Relaxed crystal structures

Ba2ZnSF4 (Amm2), relaxed in r2SCAN:
{"group": "Amm2", "cell": {"a": 4.046, "b": 4.412, "c": 16.136}, "sites": [["Zn", "2a", 0, 0, 0], ["F", "2a", 0, 0, 0.1191], ["F", "2a", 0, 0, 0.5212], ["Ba", "2b", 0.5, 0, 0.6407], ["F", "2a", 0, 0, 0.7465], ["F", "2b", 0.5, 0, 0.2374], ["Ba", "2a", 0, 0, 0.3331], ["S", "2b", 0.5, 0, 0.9311]]}

Ba2ZnTeF4 (Amm2), relaxed in r2SCAN:
{"group": "Amm2", "cell": {"a": 4.388, "b": 4.571, "c": 16.165}, "sites": [["Zn", "2a", 0, 0, 0], ["F", "2a", 0, 0, 0.1177], ["F", "2a", 0, 0, 0.5258], ["Ba", "2b", 0.5, 0, 0.6259], ["F", "2a", 0, 0, 0.7269], ["F", "2b", 0.5, 0, 0.2187], ["Ba", "2a", 0, 0, 0.3001], ["Te", "2b", 0.5, 0, 0.9167]]}

Ba2ZnTeF4 (Pm), relaxed in r2SCAN:
{"group": "Pm", "cell": {"a": 4.855, "b": 4.375, "c": 8.168, "beta": 105.18}, "sites": [["Ba", "1a", 0, 0, 0], ["Ba", "1b", 0.3854, 0.5, 0.6627], ["Zn", "1a", 0.7582, 0, 0.4057], ["Te", "1b", 0.5984, 0.5, 0.2384], ["F", "1a", 0.176, 0, 0.4757], ["F", "1a", 0.4334, 0, 0.8709], ["F", "1a", 0.7404, 0, 0.639], ["F", "1b", 0.9551, 0.5, 0.8363]]}

Ba2ZnTeF4 (Pm), relaxed in r2SCAN:
{"group": "Pm", "cell": {"a": 4.42, "b": 4.319, "c": 27.136, "beta": 94.35}, "sites": [["Ba", "1a", 0, 0, 0], ["Te", "1b", 0.5321, 0.5, 0.0688], ["Zn", "1a", 0.5596, 0, 0.1264], ["Te", "1a", 0.0853, 0, 0.182], ["Zn", "1b", 0.1025, 0.5, 0.2376], ["Te", "1b", 0.6306, 0.5, 0.293], ["Zn", "1a", 0.7146, 0, 0.3449], ["F", "1a", 0.1629, 0, 0.3627], ["F", "1a", 0.6846, 0, 0.4152], ["Ba", "1b", 0.25, 0.5, 0.4309], ["F", "1b", 0.7704, 0.5, 0.4861], ["F", "1a", 0.2602, 0, 0.4892], ["Ba", "1a", 0.7873, 0, 0.5422], ["F", "1b", 0.8142, 0.5, 0.6018], ["F", "1a", 0.3141, 0, 0.6012], ["Ba", "1b", 0.34, 0.5, 0.6572], ["F", "1b", 0.8673, 0.5, 0.7156], ["F", "1a", 0.368, 0, 0.717], ["Ba", "1a", 0.8936, 0, 0.7719], ["F", "1b", 0.9215, 0.5, 0.8315], ["F", "1a", 0.4211, 0, 0.8307], ["Ba", "1b", 0.4472, 0.5, 0.8868], ["F", "1b", 0.9741, 0.5, 0.9444], ["F", "1a", 0.4751, 0, 0.9465]]}

Pb2ZnSF4 (Pm), relaxed in r2SCAN:
{"group": "Pm", "cell": {"a": 4.156, "b": 3.801, "c": 8.501, "beta": 103.41}, "sites": [["Pb", "1a", 0, 0, 0], ["S", "1b", 0.5728, 0.5, 0.1609], ["Zn", "1a", 0.6559, 0, 0.3237], ["F", "1a", 0.1704, 0, 0.3683], ["F", "1a", 0.753, 0, 0.5606], ["Pb", "1b", 0.3435, 0.5, 0.6297], ["F", "1b", 0.9007, 0.5, 0.8027], ["F", "1a", 0.4066, 0, 0.8147]]}

Pb2ZnSeF4 (Pmn21), relaxed in r2SCAN:
{"group": "Pmn2_1", "cell": {"a": 4.172, "b": 24.572, "c": 5.885}, "sites": [["Zn", "2a", 0, 0.0376, 0], ["Se", "2a", 0, 0.9578, 0.7412], ["Zn", "2a", 0, 0.8864, 0.0357], ["Se", "2a", 0, 0.1165, 0.7474], ["Pb", "2a", 0, 0.2036, 0.1177], ["F", "2a", 0, 0.8123, 0.8994], ["F", "2a", 0, 0.7789, 0.4366], ["Pb", "2a", 0, 0.7153, 0.1237], ["F", "2a", 0, 0.2874, 0.3561], ["F", "2a", 0, 0.2854, 0.8607], ["Pb", "2a", 0, 0.3719, 0.1166], ["F", "2a", 0, 0.6264, 0.8588], ["F", "2a", 0, 0.6314, 0.3542], ["Pb", "2a", 0, 0.5431, 0.1122], ["F", "2a", 0, 0.4567, 0.3657], ["F", "2a", 0, 0.458, 0.8671]]}

Pb2ZnTeF4 (Pmn21), relaxed in r2SCAN:
{"group": "Pmn2_1", "cell": {"a": 4.3, "b": 25.345, "c": 6.002}, "sites": [["Zn", "2a", 0, 0.0424, 0], ["Te", "2a", 0, 0.9563, 0.7542], ["Zn", "2a", 0, 0.8755, 0.0277], ["Te", "2a", 0, 0.1301, 0.7671], ["Pb", "2a", 0, 0.2213, 0.1445], ["F", "2a", 0, 0.8058, 0.8813], ["F", "2a", 0, 0.756, 0.4804], ["Pb", "2a", 0, 0.7041, 0.1535], ["F", "2a", 0, 0.3016, 0.3789], ["F", "2a", 0, 0.2977, 0.8637], ["Pb", "2a", 0, 0.3791, 0.1371], ["F", "2a", 0, 0.618, 0.8619], ["F", "2a", 0, 0.626, 0.3644], ["Pb", "2a", 0, 0.5406, 0.1237], ["F", "2a", 0, 0.4583, 0.3886], ["F", "2a", 0, 0.4615, 0.8778]]}

Ba2ZnTeF4 (Pmn21), relaxed in r2SCAN:
{"group": "Pmn2_1", "cell": {"a": 4.404, "b": 25.691, "c": 6.276}, "sites": [["Zn", "2a", 0, 0.0382, -0.0457], ["Te", "2a", 0, 0.9554, 0.7], ["Zn", "2a", 0, 0.8824, 0], ["Te", "2a", 0, 0.1218, 0.7143], ["Ba", "2a", 0, 0.2083, 0.1491], ["F", "2a", 0, 0.8073, 0.8958], ["F", "2a", 0, 0.78, 0.4552], ["Ba", "2a", 0, 0.7127, 0.1561], ["F", "2a", 0, 0.2876, 0.4041], ["F", "2a", 0, 0.2915, 0.8979], ["Ba", "2a", 0, 0.3738, 0.1518], ["F", "2a", 0, 0.6274, 0.9005], ["F", "2a", 0, 0.627, 0.4015], ["Ba", "2a", 0, 0.5427, 0.1517], ["F", "2a", 0, 0.458, 0.4034], ["F", "2a", 0, 0.4578, 0.9006]]}

Pb2ZnSeF4 (Imm2), relaxed in r2SCAN:
{"group": "Imm2", "cell": {"a": 4.159, "b": 61.765, "c": 5.872}, "sites": [["Zn", "2b", 0, 0.5, 0], ["Se", "2a", 0, 0, 0.7423], ["Zn", "4d", 0, 0.0315, 0.0006], ["Se", "4d", 0, 0.4679, 0.7427], ["Zn", "4d", 0, 0.4391, 0.034], ["Se", "4d", 0, 0.0629, 0.7478], ["Pb", "4d", 0, 0.0975, 0.1157], ["F", "4d", 0, 0.4098, 0.8921], ["F", "4d", 0, 0.3951, 0.4339], ["Pb", "4d", 0, 0.37, 0.1195], ["F", "4d", 0, 0.1311, 0.3506], ["F", "4d", 0, 0.1305, 0.8549], ["Pb", "4d", 0, 0.1646, 0.1109], ["F", "4d", 0, 0.3346, 0.8542], ["F", "4d", 0, 0.3368, 0.3473], ["Pb", "4d", 0, 0.3013, 0.1067], ["F", "4d", 0, 0.1989, 0.3577], ["F", "4d", 0, 0.1988, 0.8601], ["Pb", "4d", 0, 0.2329, 0.1073], ["F", "4d", 0, 0.2674, 0.8604], ["F", "4d", 0, 0.2669, 0.357]]}
